Relaxed crystal structures

Sc3TiO6 (R3), relaxed in r2SCAN:
{"group": "R3", "cell": {"a": 5.306, "c": 14.012}, "sites": [["Ti", "3a", 0, 0, 0.352], ["Sc", "3a", 0, 0, 0.1459], ["Sc", "3a", 0, 0, 0.6453], ["Sc", "3a", 0, 0, 0.8573], ["O", "9b", 0.3012, 0.0052, 0.2534], ["O", "9b", 0.702, 0.0119, 0.7507]]}
